Relaxed structures from a DFT study of O at the (11-21)[1-100] symmetric tilt grain boundary in hcp Ru

They can include metastable forms and reference structures, such as a clean host or a free molecule. Learned potentials proposed many of the starting structures, and made any amorphous part.

A periodic cell (ORu160), relaxed in r2SCAN with the first 28 atoms held:
161
Lattice="9.3673 0 0 -4.6836 8.9433 0 0 0 25.8807" pbc="T T T"
Ru 2.342 2.517 0
Ru 7.025 2.517 0
Ru 0 6.989 0
Ru 4.684 6.989 0
Ru 1.033 0.376 0.723
Ru 5.717 0.376 0.723
Ru -1.309 4.848 0.723
Ru 3.375 4.848 0.723
Ru 0.158 2.822 1.337
Ru 4.842 2.822 1.337
Ru -2.184 7.294 1.337
Ru 2.5 7.294 1.337
Ru 3.35 0.806 1.944
Ru 8.034 0.806 1.944
Ru 1.008 5.278 1.944
Ru 5.692 5.278 1.944
Ru 1.333 0.806 23.937
Ru 6.017 0.806 23.937
Ru -1.008 5.278 23.937
Ru 3.675 5.278 23.937
Ru -0.158 2.822 24.543
Ru 4.526 2.822 24.543
Ru -2.5 7.294 24.543
Ru 2.184 7.294 24.543
Ru 3.65 0.376 25.157
Ru 8.334 0.376 25.157
Ru 1.309 4.848 25.157
Ru 5.992 4.848 25.157
Ru 2.497 3.228 2.602
Ru 7.18 3.228 2.601
Ru 0.154 7.7 2.601
Ru 4.839 7.7 2.601
Ru 0.972 1.202 3.241
Ru 5.655 1.201 3.242
Ru -1.37 5.673 3.241
Ru 3.313 5.674 3.242
Ru 0.188 3.656 3.877
Ru 4.872 3.656 3.879
Ru -2.153 8.127 3.878
Ru 2.529 8.127 3.875
Ru 3.31 1.626 4.531
Ru 7.993 1.626 4.528
Ru 0.967 6.097 4.527
Ru 5.652 6.097 4.527
Ru 2.526 4.068 5.176
Ru 7.21 4.068 5.178
Ru 0.185 8.539 5.178
Ru 4.868 8.539 5.177
Ru 0.971 2.038 5.819
Ru 5.654 2.038 5.822
Ru -1.372 6.509 5.82
Ru 3.312 6.506 5.815
Ru 2.523 0.005 6.455
Ru 7.207 0.007 6.453
Ru 0.183 4.476 6.454
Ru 4.866 4.475 6.452
Ru 3.312 2.442 7.088
Ru 7.997 2.442 7.091
Ru 0.971 6.914 7.091
Ru 5.654 6.913 7.09
Ru 0.186 0.412 7.729
Ru 4.87 0.413 7.736
Ru -2.156 4.884 7.736
Ru 2.529 4.881 7.736
Ru 0.967 2.853 8.382
Ru 5.654 2.854 8.388
Ru -1.373 7.329 8.382
Ru 3.308 7.326 8.363
Ru 2.537 0.83 9.033
Ru 7.212 0.829 9.031
Ru 0.186 5.298 9.03
Ru 4.871 5.298 9.028
Ru -1.373 3.279 9.674
Ru 3.327 3.277 9.681
Ru 0.972 7.748 9.661
Ru -3.699 7.76 9.664
Ru 4.855 1.242 10.325
Ru 0.164 1.258 10.312
Ru -2.192 5.713 10.307
Ru 2.496 5.723 10.294
Ru 3.349 8.158 10.93
Ru 1.026 3.675 10.965
Ru 5.678 3.673 10.983
Ru -1.368 8.132 10.962
Ru 4.832 6.143 11.537
Ru 7.183 1.646 11.607
Ru 2.486 1.658 11.59
Ru 0.169 6.143 11.568
Ru -1.259 4.111 12.187
Ru 3.362 4.1 12.2
Ru -3.625 8.572 12.232
Ru 1.063 8.555 12.215
Ru 4.679 1.924 12.923
Ru 0.094 1.992 12.86
Ru -2.365 6.388 12.932
Ru 2.315 6.416 12.925
Ru 3.406 8.754 13.393
Ru 6.109 3.93 13.623
Ru -1.057 8.535 13.615
Ru 1.279 4.101 13.655
Ru 4.508 5.667 14.08
Ru 2.186 1.623 14.264
Ru -0.184 6.103 14.276
Ru 6.815 1.64 14.368
O 4.392 7.525 14.554
Ru 3.667 3.549 14.928
Ru -0.998 3.63 14.888
Ru 1.343 8.09 14.898
Ru -3.207 8.195 14.935
Ru -0.165 1.244 15.538
Ru -2.507 5.669 15.541
Ru 4.537 1.209 15.568
Ru 2.184 5.665 15.556
Ru 1.368 3.246 16.201
Ru 6.035 3.268 16.243
Ru -0.982 7.712 16.199
Ru 3.638 7.78 16.326
Ru -0.192 5.277 16.826
Ru 4.481 5.266 16.837
Ru 2.163 0.805 16.859
Ru 6.815 0.815 16.862
Ru -0.97 2.831 17.489
Ru 3.715 2.831 17.497
Ru -3.308 7.302 17.498
Ru 1.371 7.302 17.491
Ru 4.494 0.39 18.146
Ru -2.524 4.87 18.144
Ru 2.156 4.867 18.138
Ru -0.18 0.41 18.161
Ru 1.371 2.443 18.791
Ru 6.052 2.435 18.793
Ru -0.978 6.898 18.783
Ru 3.714 6.904 18.78
Ru -0.187 4.467 19.419
Ru 4.495 4.469 19.416
Ru -2.526 8.941 19.423
Ru 2.155 8.937 19.435
Ru -0.975 2.031 20.063
Ru 3.712 2.027 20.064
Ru -3.315 6.501 20.058
Ru 1.369 6.496 20.059
Ru 2.156 4.06 20.706
Ru 6.837 4.064 20.705
Ru -0.187 8.527 20.704
Ru 4.495 8.531 20.705
Ru 1.372 1.619 21.351
Ru 6.056 1.62 21.353
Ru -0.968 6.091 21.35
Ru 3.715 6.088 21.359
Ru -0.19 3.649 22
Ru 4.495 3.65 22.001
Ru -2.532 8.12 22.002
Ru 2.153 8.12 22
Ru 3.71 1.199 22.637
Ru 8.394 1.198 22.638
Ru 1.366 5.67 22.638
Ru 6.05 5.67 22.638
Ru 2.183 3.225 23.277
Ru 6.868 3.226 23.278
Ru -0.158 7.697 23.279
Ru 4.526 7.697 23.281

A periodic cell (ORu160), relaxed in r2SCAN with the first 28 atoms held:
161
Lattice="9.3673 0 0 -4.6836 8.9433 0 0 0 25.8807" pbc="T T T"
Ru 2.342 2.517 0
Ru 7.025 2.517 0
Ru 0 6.989 0
Ru 4.684 6.989 0
Ru 1.033 0.376 0.723
Ru 5.717 0.376 0.723
Ru -1.309 4.848 0.723
Ru 3.375 4.848 0.723
Ru 0.158 2.822 1.337
Ru 4.842 2.822 1.337
Ru -2.184 7.294 1.337
Ru 2.5 7.294 1.337
Ru 3.35 0.806 1.944
Ru 8.034 0.806 1.944
Ru 1.008 5.278 1.944
Ru 5.692 5.278 1.944
Ru 1.333 0.806 23.937
Ru 6.017 0.806 23.937
Ru -1.008 5.278 23.937
Ru 3.675 5.278 23.937
Ru -0.158 2.822 24.543
Ru 4.526 2.822 24.543
Ru -2.5 7.294 24.543
Ru 2.184 7.294 24.543
Ru 3.65 0.376 25.157
Ru 8.334 0.376 25.157
Ru 1.309 4.848 25.157
Ru 5.992 4.848 25.157
Ru 2.495 3.225 2.602
Ru 7.178 3.225 2.602
Ru 0.153 7.697 2.602
Ru 4.836 7.697 2.602
Ru 0.97 1.198 3.242
Ru 5.653 1.197 3.243
Ru -1.372 5.668 3.242
Ru 3.311 5.668 3.242
Ru 0.185 3.65 3.878
Ru 4.869 3.649 3.879
Ru -2.156 8.122 3.877
Ru 2.526 8.121 3.877
Ru 3.306 1.618 4.53
Ru 7.989 1.618 4.529
Ru 0.963 6.09 4.529
Ru 5.647 6.09 4.529
Ru 2.523 4.06 5.179
Ru 7.207 4.059 5.18
Ru 0.18 8.53 5.179
Ru 4.863 8.531 5.174
Ru 0.965 2.029 5.82
Ru 5.649 2.028 5.822
Ru -1.377 6.499 5.823
Ru 3.307 6.499 5.82
Ru 0.175 4.467 6.458
Ru 4.86 4.464 6.457
Ru -2.165 8.936 6.452
Ru 2.519 8.937 6.457
Ru 3.308 2.431 7.094
Ru 7.991 2.431 7.096
Ru 0.963 6.901 7.093
Ru 5.647 6.898 7.081
Ru 0.179 0.397 7.73
Ru 4.861 0.397 7.734
Ru -2.161 4.871 7.736
Ru 2.524 4.872 7.737
Ru 0.961 2.844 8.373
Ru 5.646 2.842 8.386
Ru -1.381 7.312 8.388
Ru 3.299 7.307 8.38
Ru 2.526 0.818 9.029
Ru 7.204 0.813 9.03
Ru 0.18 5.28 9.042
Ru 4.867 5.279 9.034
Ru -1.38 3.261 9.68
Ru 3.314 3.262 9.685
Ru -3.714 7.728 9.656
Ru 0.955 7.728 9.671
Ru 0.15 1.246 10.289
Ru 4.838 1.231 10.315
Ru -2.186 5.701 10.33
Ru 2.498 5.708 10.318
Ru 1.007 3.673 10.97
Ru 5.674 3.654 10.975
Ru -1.347 8.126 10.972
Ru 3.341 8.121 10.955
Ru 2.497 1.674 11.545
Ru 7.181 1.637 11.594
Ru 0.146 6.105 11.616
Ru 4.821 6.094 11.589
Ru -3.745 8.527 12.083
Ru -1.277 4.072 12.227
Ru 3.371 4.08 12.24
Ru 1.065 8.558 12.182
Ru 0.017 1.967 12.905
Ru 4.73 1.95 12.898
Ru -2.305 6.388 12.899
Ru 2.382 6.435 12.91
O 2.044 0.17 13.61
Ru 1.202 4.172 13.577
Ru 5.994 4.084 13.65
Ru -0.834 8.421 13.655
Ru 3.621 8.596 13.655
Ru 6.849 1.65 14.293
Ru 2.19 1.94 14.334
Ru -0.146 6.12 14.347
Ru 4.505 6.086 14.271
Ru -1.01 3.646 14.898
Ru 3.758 3.718 14.931
Ru 1.381 8.125 14.935
Ru -3.403 7.985 14.971
Ru 4.528 1.234 15.549
Ru -0.15 1.254 15.57
Ru -2.483 5.691 15.577
Ru 2.197 5.714 15.557
Ru 1.349 3.315 16.24
Ru 6.041 3.267 16.203
Ru 3.72 7.747 16.203
Ru -0.973 7.753 16.237
Ru 6.846 0.827 16.838
Ru 2.153 0.852 16.833
Ru -0.196 5.291 16.851
Ru 4.509 5.292 16.86
Ru -0.963 2.851 17.493
Ru 3.721 2.861 17.496
Ru -3.294 7.331 17.496
Ru 1.376 7.322 17.493
Ru -0.18 0.411 18.136
Ru 4.503 0.416 18.141
Ru -2.523 4.883 18.147
Ru 2.164 4.889 18.151
Ru 1.375 2.447 18.779
Ru 6.055 2.442 18.785
Ru -0.965 6.922 18.791
Ru 3.717 6.924 18.792
Ru 2.16 0.008 19.42
Ru 6.844 0.005 19.422
Ru -0.178 4.473 19.427
Ru 4.504 4.481 19.427
Ru -0.968 2.036 20.055
Ru 3.717 2.04 20.058
Ru -3.309 6.508 20.069
Ru 1.373 6.512 20.062
Ru 2.158 4.069 20.702
Ru 6.844 4.066 20.704
Ru -0.184 8.543 20.704
Ru 4.503 8.54 20.704
Ru 6.06 1.626 21.349
Ru 1.377 1.627 21.353
Ru -0.966 6.097 21.351
Ru 3.717 6.099 21.352
Ru -0.187 3.654 22
Ru 4.497 3.655 22.002
Ru -2.528 8.129 22.001
Ru 2.154 8.128 22.001
Ru 3.712 1.203 22.637
Ru 8.395 1.203 22.638
Ru 1.371 5.674 22.638
Ru 6.055 5.675 22.637
Ru 2.185 3.228 23.28
Ru 6.869 3.229 23.279
Ru -0.155 7.7 23.278
Ru 4.527 7.699 23.278

A periodic cell (ORu159), relaxed in r2SCAN with the first 28 atoms held:
160
Lattice="9.3673 0 0 -4.6836 8.9433 0 0 0 25.8807" pbc="T T T"
Ru 2.342 2.517 0
Ru 7.025 2.517 0
Ru 0 6.989 0
Ru 4.684 6.989 0
Ru 1.033 0.376 0.723
Ru 5.717 0.376 0.723
Ru -1.309 4.848 0.723
Ru 3.375 4.848 0.723
Ru 0.158 2.822 1.337
Ru 4.842 2.822 1.337
Ru -2.184 7.294 1.337
Ru 2.5 7.294 1.337
Ru 3.35 0.806 1.944
Ru 8.034 0.806 1.944
Ru 1.008 5.278 1.944
Ru 5.692 5.278 1.944
Ru 1.333 0.806 23.937
Ru 6.017 0.806 23.937
Ru -1.008 5.278 23.937
Ru 3.675 5.278 23.937
Ru -0.158 2.822 24.543
Ru 4.526 2.822 24.543
Ru -2.5 7.294 24.543
Ru 2.184 7.294 24.543
Ru 3.65 0.376 25.157
Ru 8.334 0.376 25.157
Ru 1.309 4.848 25.157
Ru 5.992 4.848 25.157
Ru 2.503 3.233 2.608
Ru 7.186 3.232 2.608
Ru 0.161 7.705 2.61
Ru 4.844 7.705 2.608
Ru 0.979 1.208 3.25
Ru 5.661 1.209 3.248
Ru -1.363 5.68 3.249
Ru 3.319 5.679 3.249
Ru 0.199 3.663 3.89
Ru 4.88 3.664 3.889
Ru -2.145 8.133 3.887
Ru 2.54 8.134 3.889
Ru 3.317 1.631 4.538
Ru 8.005 1.638 4.54
Ru 0.977 6.103 4.541
Ru 5.661 6.109 4.54
Ru 2.543 4.079 5.194
Ru 7.225 4.081 5.192
Ru 4.884 8.549 5.189
Ru 0.199 8.553 5.185
Ru 0.986 2.053 5.837
Ru 5.671 2.052 5.832
Ru -1.357 6.521 5.838
Ru 3.328 6.519 5.838
Ru 2.545 0.024 6.493
Ru 7.225 0.016 6.463
Ru 0.2 4.49 6.473
Ru 4.885 4.495 6.468
Ru 3.338 2.466 7.122
Ru 8.019 2.457 7.109
Ru 0.989 6.932 7.103
Ru 5.669 6.926 7.112
Ru 0.205 0.427 7.746
Ru 4.894 0.422 7.749
Ru -2.131 4.902 7.76
Ru 2.553 4.894 7.767
Ru 0.99 2.851 8.403
Ru 5.671 2.881 8.395
Ru -1.341 7.331 8.404
Ru 3.329 7.343 8.409
Ru 2.562 0.82 9.032
Ru 7.226 0.863 9.067
Ru 0.228 5.294 9.072
Ru 4.891 5.326 9.06
Ru -1.325 3.314 9.708
Ru 3.378 3.279 9.681
Ru -3.678 7.806 9.673
Ru 1.008 7.762 9.681
Ru 0.166 1.25 10.329
Ru 4.918 1.24 10.287
Ru -2.171 5.771 10.345
Ru 2.516 5.758 10.351
Ru 1.001 3.632 11.035
Ru 5.715 3.698 10.986
Ru -1.323 8.183 11.033
Ru 3.34 8.168 10.995
O 2.734 2.676 11.458
Ru 7.235 1.685 11.576
Ru 0.193 6.147 11.567
Ru 4.891 6.246 11.581
Ru 1.053 8.616 12.232
Ru -3.493 8.724 12.226
Ru -1.26 4.146 12.258
Ru 3.532 4.264 12.363
Ru 4.535 1.937 12.9
Ru -0.11 1.967 13.018
Ru -2.399 6.424 12.982
Ru 2.243 6.451 13.001
Ru 5.934 4.053 13.625
Ru 3.652 8.54 13.632
Ru -1.08 8.55 13.648
Ru 1.27 4.075 13.657
Ru 6.781 1.602 14.21
Ru 2.135 1.598 14.255
Ru -0.172 6.093 14.264
Ru 4.51 6.084 14.264
Ru -1.034 3.629 14.9
Ru 3.633 3.635 14.897
Ru -3.381 8.117 14.873
Ru 1.324 8.109 14.895
Ru 4.486 1.21 15.542
Ru -2.542 5.683 15.538
Ru -0.21 1.208 15.555
Ru 2.156 5.693 15.554
Ru 1.334 3.245 16.18
Ru 6.022 3.24 16.173
Ru -0.996 7.711 16.185
Ru 3.686 7.718 16.183
Ru 2.123 0.801 16.799
Ru 6.808 0.802 16.819
Ru -0.214 5.266 16.826
Ru 4.472 5.265 16.827
Ru -0.996 2.828 17.481
Ru 3.689 2.827 17.483
Ru -3.33 7.302 17.478
Ru 1.351 7.301 17.476
Ru 4.473 0.389 18.121
Ru 9.159 0.388 18.128
Ru 2.135 4.857 18.128
Ru 6.82 4.859 18.124
Ru 1.354 2.419 18.769
Ru 6.033 2.423 18.768
Ru -0.989 6.895 18.768
Ru 3.695 6.892 18.77
Ru -0.201 4.457 19.407
Ru 4.482 4.455 19.407
Ru -2.542 8.929 19.407
Ru 2.14 8.93 19.403
Ru -0.987 2.022 20.048
Ru 3.697 2.02 20.046
Ru -3.327 6.492 20.042
Ru 1.356 6.493 20.046
Ru 2.143 4.053 20.691
Ru 6.826 4.054 20.689
Ru -0.2 8.525 20.689
Ru 4.484 8.525 20.687
Ru 1.362 1.614 21.34
Ru 6.048 1.613 21.34
Ru -0.977 6.085 21.34
Ru 3.707 6.085 21.34
Ru -0.197 3.646 21.993
Ru 4.487 3.646 21.993
Ru -2.539 8.117 21.99
Ru 2.145 8.118 21.992
Ru 3.705 1.195 22.631
Ru 8.389 1.195 22.631
Ru 1.363 5.667 22.631
Ru 6.047 5.667 22.631
Ru 2.181 3.223 23.271
Ru 6.864 3.224 23.272
Ru -0.161 7.695 23.271
Ru 4.523 7.694 23.273

A periodic cell (ORu160), relaxed in r2SCAN with the first 28 atoms held:
161
Lattice="9.3673 0 0 -4.6836 8.9433 0 0 0 25.8807" pbc="T T T"
Ru 2.342 2.517 0
Ru 7.025 2.517 0
Ru 0 6.989 0
Ru 4.684 6.989 0
Ru 1.033 0.376 0.723
Ru 5.717 0.376 0.723
Ru -1.309 4.848 0.723
Ru 3.375 4.848 0.723
Ru 0.158 2.822 1.337
Ru 4.842 2.822 1.337
Ru -2.184 7.294 1.337
Ru 2.5 7.294 1.337
Ru 3.35 0.806 1.944
Ru 8.034 0.806 1.944
Ru 1.008 5.278 1.944
Ru 5.692 5.278 1.944
Ru 1.333 0.806 23.937
Ru 6.017 0.806 23.937
Ru -1.008 5.278 23.937
Ru 3.675 5.278 23.937
Ru -0.158 2.822 24.543
Ru 4.526 2.822 24.543
Ru -2.5 7.294 24.543
Ru 2.184 7.294 24.543
Ru 3.65 0.376 25.157
Ru 8.334 0.376 25.157
Ru 1.309 4.848 25.157
Ru 5.992 4.848 25.157
Ru 2.498 3.22 2.604
Ru 7.182 3.22 2.602
Ru 0.156 7.692 2.601
Ru 4.84 7.692 2.601
Ru 0.975 1.188 3.243
Ru 5.66 1.188 3.243
Ru -1.366 5.66 3.241
Ru 3.318 5.661 3.241
Ru 0.19 3.639 3.879
Ru 4.874 3.639 3.88
Ru -2.15 8.11 3.88
Ru 2.533 8.109 3.879
Ru 3.316 1.605 4.531
Ru 7.998 1.604 4.53
Ru 0.973 6.074 4.53
Ru 5.656 6.074 4.528
Ru 2.533 4.042 5.177
Ru 7.217 4.041 5.18
Ru 0.19 8.511 5.177
Ru 4.872 8.514 5.176
Ru 0.979 2.007 5.819
Ru 5.66 2.008 5.819
Ru -1.364 6.476 5.82
Ru 3.318 6.479 5.822
Ru -2.151 8.913 6.449
Ru 0.19 4.439 6.46
Ru 4.875 4.443 6.456
Ru 2.531 8.916 6.455
Ru 3.32 2.409 7.1
Ru 8.004 2.406 7.099
Ru 0.982 6.87 7.093
Ru 5.662 6.881 7.088
Ru 0.196 0.376 7.729
Ru 4.882 0.373 7.73
Ru -2.149 4.839 7.742
Ru 2.539 4.842 7.751
Ru 0.982 2.804 8.387
Ru 5.662 2.812 8.384
Ru -1.361 7.279 8.379
Ru 3.321 7.282 8.38
Ru 2.553 0.777 9.035
Ru 7.221 0.768 9.038
Ru 0.201 5.239 9.037
Ru 4.882 5.252 9.028
Ru -1.356 3.216 9.691
Ru 3.322 3.239 9.702
Ru -3.686 7.686 9.652
Ru 0.973 7.678 9.668
Ru 0.192 1.191 10.307
Ru 4.868 1.194 10.278
Ru -2.181 5.653 10.316
Ru 2.5 5.687 10.295
Ru 1.02 3.613 10.97
Ru 5.7 3.597 10.966
Ru -1.314 8.062 10.958
Ru 3.366 8.075 10.979
Ru 2.45 1.415 11.568
Ru 7.224 1.565 11.585
Ru 0.161 6.027 11.602
Ru 4.932 6.094 11.551
Ru -1.333 4.033 12.218
Ru 3.376 4.306 12.218
Ru -3.687 8.465 12.217
Ru 1.053 8.487 12.162
Ru 4.985 1.808 12.862
Ru 0.037 1.953 12.899
Ru -2.315 6.403 12.941
O 3.19 2.526 12.966
Ru 2.259 6.47 13.007
Ru 1.213 4.177 13.648
Ru -1.047 8.599 13.649
Ru 3.616 8.611 13.647
Ru 5.99 4.125 13.674
Ru 4.511 6.154 14.245
Ru -0.142 6.193 14.295
Ru 2.094 1.678 14.404
Ru 6.895 1.716 14.351
Ru -1.008 3.718 14.913
Ru -3.36 8.169 14.896
Ru 1.324 8.195 14.905
Ru 3.678 3.773 14.974
Ru -0.158 1.277 15.568
Ru 4.52 1.286 15.562
Ru -2.519 5.76 15.565
Ru 2.172 5.776 15.568
Ru 1.338 3.336 16.232
Ru 6.028 3.322 16.215
Ru -0.994 7.796 16.192
Ru 3.698 7.791 16.192
Ru 2.14 0.862 16.849
Ru -0.21 5.339 16.843
Ru 4.486 5.343 16.843
Ru 6.818 0.867 16.853
Ru -0.98 2.893 17.498
Ru 3.706 2.896 17.494
Ru -3.32 7.358 17.494
Ru 1.364 7.359 17.491
Ru -0.199 0.439 18.141
Ru 4.483 0.445 18.139
Ru -2.538 4.916 18.146
Ru 2.143 4.916 18.156
Ru 1.361 2.467 18.79
Ru 6.043 2.47 18.792
Ru -0.98 6.946 18.789
Ru 3.703 6.945 18.786
Ru 2.15 0.026 19.436
Ru 6.832 0.029 19.428
Ru -0.191 4.5 19.423
Ru 4.491 4.501 19.422
Ru -0.979 2.06 20.057
Ru 3.704 2.059 20.064
Ru -3.322 6.532 20.058
Ru 1.359 6.533 20.058
Ru 2.149 4.088 20.702
Ru 6.832 4.088 20.702
Ru -0.192 8.56 20.7
Ru 4.491 8.559 20.701
Ru -0.972 6.115 21.349
Ru 3.711 6.115 21.349
Ru 1.367 1.642 21.352
Ru 6.053 1.642 21.351
Ru -0.194 3.667 22.001
Ru 4.49 3.667 22.002
Ru -2.536 8.14 22
Ru 2.147 8.14 22
Ru 3.708 1.213 22.639
Ru 8.391 1.212 22.639
Ru 1.366 5.684 22.639
Ru 6.05 5.683 22.639
Ru 2.181 3.235 23.279
Ru 6.865 3.234 23.279
Ru -0.161 7.705 23.28
Ru 4.523 7.706 23.279

A periodic cell (ORu160), relaxed in r2SCAN with the first 28 atoms held:
161
Lattice="9.3673 0 0 -4.6836 8.9433 0 0 0 25.8807" pbc="T T T"
Ru 2.342 2.517 0
Ru 7.025 2.517 0
Ru 0 6.989 0
Ru 4.684 6.989 0
Ru 1.033 0.376 0.723
Ru 5.717 0.376 0.723
Ru -1.309 4.848 0.723
Ru 3.375 4.848 0.723
Ru 0.158 2.822 1.337
Ru 4.842 2.822 1.337
Ru -2.184 7.294 1.337
Ru 2.5 7.294 1.337
Ru 3.35 0.806 1.944
Ru 8.034 0.806 1.944
Ru 1.008 5.278 1.944
Ru 5.692 5.278 1.944
Ru 1.333 0.806 23.937
Ru 6.017 0.806 23.937
Ru -1.008 5.278 23.937
Ru 3.675 5.278 23.937
Ru -0.158 2.822 24.543
Ru 4.526 2.822 24.543
Ru -2.5 7.294 24.543
Ru 2.184 7.294 24.543
Ru 3.65 0.376 25.157
Ru 8.334 0.376 25.157
Ru 1.309 4.848 25.157
Ru 5.992 4.848 25.157
Ru 2.495 3.224 2.6
Ru 7.179 3.224 2.601
Ru 0.154 7.695 2.601
Ru 4.838 7.694 2.602
Ru 0.972 1.194 3.241
Ru 5.656 1.194 3.24
Ru -1.37 5.665 3.241
Ru 3.313 5.666 3.24
Ru 0.187 3.646 3.874
Ru 4.87 3.645 3.875
Ru -2.155 8.116 3.876
Ru 2.529 8.118 3.876
Ru 3.308 1.611 4.523
Ru 7.992 1.613 4.526
Ru 0.967 6.085 4.527
Ru 5.65 6.085 4.529
Ru 2.526 4.052 5.174
Ru 7.209 4.053 5.175
Ru 0.184 8.523 5.176
Ru 4.867 8.524 5.177
Ru 0.97 2.018 5.815
Ru 5.653 2.02 5.816
Ru -1.373 6.492 5.82
Ru 3.311 6.492 5.819
Ru 0.18 4.458 6.453
Ru 4.864 4.458 6.454
Ru -2.159 8.926 6.454
Ru 2.523 8.929 6.454
Ru 3.312 2.415 7.085
Ru 7.994 2.421 7.087
Ru 0.97 6.892 7.09
Ru 5.655 6.895 7.092
Ru 0.187 0.385 7.737
Ru 4.868 0.387 7.727
Ru -2.158 4.858 7.733
Ru 2.524 4.86 7.721
Ru 0.965 2.822 8.364
Ru 5.649 2.826 8.376
Ru -1.375 7.299 8.382
Ru 3.31 7.303 8.38
Ru 2.529 0.794 9.037
Ru 7.219 0.799 9.03
Ru 0.185 5.273 9.025
Ru 4.87 5.276 9.024
Ru 3.302 3.242 9.648
Ru -1.367 3.23 9.665
Ru -3.71 7.714 9.688
Ru 0.971 7.726 9.672
Ru 0.169 1.214 10.313
Ru 4.844 1.205 10.305
Ru -2.175 5.688 10.308
Ru 2.511 5.694 10.297
Ru 0.985 3.635 10.927
Ru 5.662 3.639 10.949
Ru -1.326 8.099 10.976
Ru 3.353 8.109 10.97
Ru 2.526 1.577 11.573
Ru 7.167 1.617 11.593
Ru 0.144 6.053 11.619
Ru 4.842 6.104 11.598
Ru 3.403 4.059 12.087
Ru -1.362 4.046 12.174
Ru 1.021 8.522 12.189
Ru -3.643 8.554 12.233
Ru 4.823 1.922 12.85
Ru -0.006 1.968 12.913
Ru -2.306 6.421 12.904
Ru 2.444 6.456 12.851
Ru 0.906 4.361 13.432
O 2.529 3.368 13.639
Ru -1.069 8.609 13.626
Ru 5.979 4.109 13.653
Ru 3.64 8.591 13.667
Ru 2.148 1.562 14.344
Ru 6.86 1.675 14.318
Ru 4.499 6.113 14.293
Ru -0.236 6.277 14.363
Ru -1.014 3.682 14.902
Ru -3.375 8.12 14.905
Ru 1.35 8.16 14.885
Ru 3.776 3.681 15.083
Ru 2.159 5.728 15.534
Ru 4.55 1.228 15.578
Ru -0.147 1.261 15.565
Ru -2.505 5.746 15.577
Ru 1.339 3.3 16.241
Ru 6.046 3.289 16.216
Ru 3.699 7.757 16.197
Ru -1.001 7.797 16.256
Ru 2.14 0.836 16.844
Ru 6.84 0.834 16.841
Ru -0.202 5.313 16.84
Ru 4.498 5.333 16.874
Ru -0.961 2.869 17.493
Ru 3.724 2.867 17.509
Ru -3.315 7.339 17.502
Ru 1.371 7.33 17.48
Ru -0.189 0.419 18.146
Ru -2.53 4.895 18.146
Ru 2.154 4.907 18.143
Ru 4.502 0.426 18.159
Ru 1.375 2.457 18.776
Ru 6.059 2.456 18.793
Ru -0.973 6.93 18.793
Ru 3.704 6.931 18.798
Ru 2.158 0.017 19.434
Ru 6.84 0.018 19.426
Ru -0.184 4.486 19.425
Ru 4.5 4.485 19.433
Ru -0.97 2.046 20.061
Ru 3.713 2.045 20.078
Ru -3.314 6.519 20.063
Ru 1.366 6.518 20.057
Ru 2.154 4.077 20.703
Ru 6.84 4.076 20.706
Ru -0.185 8.547 20.707
Ru 4.499 8.549 20.705
Ru 1.372 1.635 21.353
Ru 6.058 1.633 21.352
Ru -0.969 6.103 21.354
Ru 3.715 6.106 21.353
Ru -0.189 3.66 22
Ru 4.494 3.662 22.005
Ru -2.531 8.133 22.002
Ru 2.151 8.132 22.001
Ru 3.711 1.207 22.641
Ru 8.394 1.207 22.639
Ru 1.369 5.678 22.639
Ru 6.052 5.678 22.64
Ru 2.184 3.231 23.279
Ru 6.868 3.23 23.281
Ru -0.157 7.701 23.281
Ru 4.526 7.703 23.281
